Relaxed structures: Pna21 MgGeN2(100) on Fm-3m YN(100)

2 cells of MgGeN2(100) on 6 of YN(100), with [010] along [011]; the film is strained by +4.8% and +0.4% in the plane and −2.2% along its normal. The learned potential PET-MAD placed the film on the substrate, for up to three pairs of terminations. DFT then relaxed up to 6 Å on each side of the interface, with the rest of the substrate held and the rest of the film rigid, and the same atoms of each slab alone.

The interface (28 Ge, 28 Mg, 116 N and 60 Y atoms), relaxed in r2SCAN+rVV10:
232
Lattice="6.9108 0 0 0 10.3662 0 0 0 56" pbc="T T F"
Y 1.728 1.726 7.439
Y 5.183 1.726 7.439
Y 1.728 5.181 7.439
Y 5.183 5.181 7.439
Y 1.728 8.636 7.439
Y 5.183 8.636 7.439
N 3.451 3.452 7.476
N 6.906 3.452 7.476
N 3.451 6.907 7.476
N 6.906 6.907 7.476
N 3.451 10.363 7.476
N 6.906 10.363 7.476
Y 0.003 0 9.82
Y 3.459 0 9.82
N 1.723 1.727 9.803
N 5.178 1.727 9.803
Y 0.003 3.456 9.82
Y 3.459 3.456 9.82
N 1.723 5.182 9.803
N 5.178 5.182 9.803
Y 0.003 6.911 9.82
Y 3.459 6.911 9.82
N 1.723 8.638 9.803
N 5.178 8.638 9.803
N 0 0 12.273
N 3.455 0 12.273
Y 1.728 1.728 12.273
Y 5.183 1.728 12.273
N 0 3.455 12.273
N 3.455 3.455 12.273
Y 1.728 5.183 12.273
Y 5.183 5.183 12.273
N 0 6.911 12.273
N 3.455 6.911 12.273
Y 1.728 8.639 12.273
Y 5.183 8.639 12.273
Y 0 0 14.717
Y 3.455 0 14.717
N 1.728 1.728 14.717
N 5.183 1.728 14.717
Y 0 3.455 14.717
Y 3.455 3.455 14.717
N 1.728 5.183 14.717
N 5.183 5.183 14.717
Y 0 6.911 14.717
Y 3.455 6.911 14.717
N 1.728 8.639 14.717
N 5.183 8.639 14.717
N 0 0 17.16
N 3.455 0 17.16
Y 1.728 1.728 17.16
Y 5.183 1.728 17.16
N 0 3.455 17.16
N 3.455 3.455 17.16
Y 1.728 5.183 17.16
Y 5.183 5.183 17.16
N 0 6.911 17.16
N 3.455 6.911 17.16
Y 1.728 8.639 17.16
Y 5.183 8.639 17.16
Y 0 0 19.603
Y 3.455 0 19.603
N 1.728 1.728 19.603
N 5.183 1.728 19.603
Y 0 3.455 19.603
Y 3.455 3.455 19.603
N 1.728 5.183 19.603
N 5.183 5.183 19.603
Y 0 6.911 19.603
Y 3.455 6.911 19.603
N 1.728 8.639 19.603
N 5.183 8.639 19.603
N 0 0 22.047
N 3.455 0 22.047
Y 1.728 1.728 22.047
Y 5.183 1.728 22.047
N 0 3.455 22.047
N 3.455 3.455 22.047
Y 1.728 5.183 22.047
Y 5.183 5.183 22.047
N 0 6.911 22.047
N 3.455 6.911 22.047
Y 1.728 8.639 22.047
Y 5.183 8.639 22.047
Y 0 0 24.49
Y 3.455 0 24.49
N 1.728 1.728 24.49
N 5.183 1.728 24.49
Y 0 3.455 24.49
Y 3.455 3.455 24.49
N 1.728 5.183 24.49
N 5.183 5.183 24.49
Y 0 6.911 24.49
Y 3.455 6.911 24.49
N 1.728 8.639 24.49
N 5.183 8.639 24.49
Y 5.192 1.769 26.835
Y 1.713 1.769 26.872
N 0.009 3.491 26.939
Y 1.716 8.634 26.949
N 0.014 10.323 26.87
N 3.439 10.322 26.864
N 3.45 3.492 26.956
Y 1.719 5.175 27.017
Y 5.201 5.174 27.035
Y 5.199 8.624 26.959
N 0.039 6.905 27.086
N 3.439 6.905 27.117
N 5.173 1.627 29.021
Y 3.459 0.088 29.149
N 1.764 1.673 29.09
Y 6.872 0.101 29.221
N 5.164 8.786 29.305
Y 3.506 3.285 29.4
N 5.158 5.123 29.386
Y 6.845 3.279 29.502
Y 3.583 6.912 29.51
N 1.732 8.865 29.535
N 1.728 5.091 29.725
Y 6.881 6.917 29.656
Mg 5.088 9.223 31.466
Ge 1.587 9.337 31.468
N 5.181 2.726 31.561
Ge 1.592 4.569 31.627
Mg 5.073 4.827 31.617
N 5.128 7.181 31.638
N 1.41 2.725 31.735
N 1.378 7.577 31.905
N 6.895 10.322 31.95
Ge 6.685 1.944 32.282
N 3.189 10.022 32.294
Mg 3.344 1.924 32.357
N 0.04 5.162 32.395
N 3.161 4.978 32.5
Mg 3.276 7.017 32.615
Ge 6.696 6.962 32.618
Mg 6.773 9.768 34.136
N 6.642 2.192 34.172
Ge 3.293 9.6 34.225
Mg 6.767 4.325 34.252
Ge 3.304 4.395 34.274
N 6.585 7.622 34.312
N 3.445 2.532 34.38
N 3.42 7.752 34.481
N 4.895 5.135 34.941
N 4.865 10.313 34.907
Ge 5.028 1.804 35.043
Mg 1.587 1.857 35.09
Ge 5.017 7.012 35.095
Mg 1.539 7.059 35.125
N 1.726 10.12 35.131
N 1.718 4.918 35.168
N 5.176 2.327 36.847
N 5.176 7.51 36.847
Mg 5.017 4.459 36.92
Mg 5.017 9.642 36.92
Ge 1.57 4.418 36.965
Ge 1.57 9.601 36.965
N 1.413 2.556 37.063
N 1.413 7.739 37.063
N 6.892 5.136 37.64
N 6.892 10.319 37.64
Ge 6.75 1.822 37.743
Ge 6.75 7.005 37.743
Mg 3.301 1.871 37.776
Mg 3.301 7.054 37.776
N 3.153 4.933 37.851
N 3.153 10.117 37.851
N 6.607 2.342 39.536
N 6.607 7.525 39.536
Ge 3.294 4.414 39.645
Mg 6.756 4.462 39.612
Ge 3.294 9.597 39.645
Mg 6.756 9.645 39.612
N 3.437 2.544 39.748
N 3.437 7.727 39.748
N 4.869 5.147 40.325
N 4.869 10.33 40.325
Ge 5.026 1.825 40.423
Ge 5.026 7.008 40.423
Mg 1.56 1.869 40.468
N 1.721 4.919 40.539
Mg 1.56 7.053 40.468
N 1.721 10.102 40.539
N 5.176 2.327 42.219
N 5.176 7.51 42.219
Ge 1.57 4.418 42.337
Mg 5.017 4.459 42.292
Ge 1.57 9.601 42.337
Mg 5.017 9.642 42.292
N 1.413 2.556 42.435
N 1.413 7.739 42.435
N 6.892 5.136 43.012
N 6.892 10.319 43.012
Ge 6.75 1.822 43.115
Mg 3.301 1.871 43.148
Ge 6.75 7.005 43.115
Mg 3.301 7.054 43.148
N 3.153 4.933 43.223
N 3.153 10.117 43.223
N 6.594 2.335 44.923
N 6.594 7.518 44.923
Ge 3.283 4.438 45.02
Mg 6.753 4.464 45.002
Ge 3.283 9.62 45.02
Mg 6.753 9.647 45.002
N 3.443 2.564 45.11
N 3.443 7.747 45.11
N 4.872 5.141 45.69
N 4.872 10.325 45.69
Ge 4.997 1.811 45.763
Mg 1.596 1.873 45.763
Ge 4.997 6.994 45.763
Mg 1.596 7.056 45.763
N 1.703 4.918 45.879
N 1.703 10.101 45.879
N 5.161 2.35 47.618
N 5.161 7.534 47.618
Ge 1.667 4.473 47.745
Mg 4.963 4.464 47.742
Mg 4.963 9.647 47.742
Ge 1.667 9.656 47.745
N 1.446 2.577 47.803
N 1.446 7.76 47.803
Ge 6.805 1.717 48.09
Ge 6.805 6.901 48.09
N 6.889 5.149 48.24
N 6.889 10.332 48.24
Mg 3.267 1.77 48.473
Mg 3.267 6.954 48.473
N 3.179 4.946 48.566
N 3.179 10.129 48.566

The strained slab of Pna21 MgGeN2(100) alone (28 Ge, 28 Mg and 56 N atoms), relaxed in r2SCAN+rVV10:
112
Lattice="6.9108 0 0 0 10.3662 0 0 0 30.24" pbc="T T F"
N 5.142 2.36 6.604
N 5.142 7.544 6.604
Mg 5.047 4.367 6.688
Mg 5.047 9.55 6.688
N 1.443 2.56 6.933
N 1.444 7.743 6.933
Ge 1.517 4.314 7.055
Ge 1.518 9.497 7.055
Mg 3.36 1.874 7.418
Ge 6.66 1.882 7.41
N 6.874 5.168 7.355
Mg 3.36 7.057 7.418
Ge 6.66 7.065 7.41
N 6.874 10.351 7.355
N 3.162 4.951 7.547
N 3.162 10.134 7.547
N 6.629 2.325 9.28
N 6.628 7.508 9.28
Ge 3.323 4.401 9.391
Mg 6.735 4.454 9.385
Ge 3.323 9.584 9.391
Mg 6.735 9.637 9.385
N 3.45 2.548 9.476
N 3.45 7.731 9.476
N 4.885 5.148 10.038
N 4.885 10.331 10.038
Ge 5.047 1.84 10.13
Ge 5.047 7.023 10.13
Mg 1.572 1.877 10.156
N 1.73 4.932 10.24
Mg 1.572 7.06 10.156
N 1.73 10.115 10.24
N 5.184 2.33 11.93
N 5.184 7.513 11.93
Ge 1.578 4.42 12.047
Mg 5.024 4.462 12.003
Ge 1.578 9.604 12.047
Mg 5.024 9.645 12.003
N 1.421 2.559 12.146
N 1.421 7.742 12.146
N 6.899 5.139 12.723
N 6.899 10.322 12.723
Ge 6.757 1.825 12.826
Ge 6.757 7.008 12.826
Mg 3.308 1.873 12.859
N 3.161 4.936 12.934
Mg 3.308 7.057 12.859
N 3.161 10.119 12.934
N 6.615 2.345 14.619
N 6.615 7.528 14.619
Ge 3.302 4.417 14.728
Mg 6.764 4.465 14.695
Ge 3.302 9.6 14.728
Mg 6.764 9.648 14.695
N 3.444 2.547 14.831
N 3.444 7.73 14.831
N 4.877 5.149 15.408
N 4.877 10.332 15.408
Ge 5.034 1.828 15.506
Ge 5.034 7.011 15.506
Mg 1.568 1.872 15.551
N 1.729 4.922 15.622
Mg 1.568 7.055 15.551
N 1.729 10.105 15.622
N 5.184 2.33 17.302
N 5.184 7.513 17.302
Ge 1.578 4.42 17.419
Mg 5.024 4.462 17.375
Ge 1.578 9.604 17.419
Mg 5.024 9.645 17.375
N 1.421 2.559 17.518
N 1.421 7.742 17.518
N 6.899 5.139 18.095
N 6.899 10.322 18.095
Ge 6.757 1.825 18.198
Mg 3.308 1.873 18.231
Ge 6.757 7.008 18.198
Mg 3.308 7.057 18.231
N 3.161 4.936 18.306
N 3.161 10.119 18.306
N 6.602 2.338 20.006
N 6.602 7.521 20.006
Ge 3.29 4.44 20.103
Mg 6.761 4.467 20.085
Ge 3.29 9.623 20.103
Mg 6.761 9.65 20.085
N 3.451 2.566 20.193
N 3.451 7.75 20.193
Ge 5.005 1.813 20.846
Mg 1.604 1.875 20.846
N 4.88 5.144 20.773
Ge 5.005 6.996 20.846
Mg 1.604 7.058 20.846
N 4.88 10.327 20.773
N 1.71 4.921 20.962
N 1.71 10.104 20.962
N 5.168 2.353 22.701
N 5.168 7.536 22.701
Ge 1.675 4.475 22.828
Mg 4.971 4.467 22.824
Mg 4.971 9.65 22.824
Ge 1.675 9.658 22.828
N 1.454 2.58 22.886
N 1.454 7.763 22.886
Ge 6.813 1.72 23.173
Ge 6.813 6.903 23.173
N 6.896 5.152 23.323
N 6.896 10.335 23.323
Mg 3.275 1.773 23.556
N 3.186 4.948 23.649
Mg 3.275 6.956 23.556
N 3.186 10.131 23.649
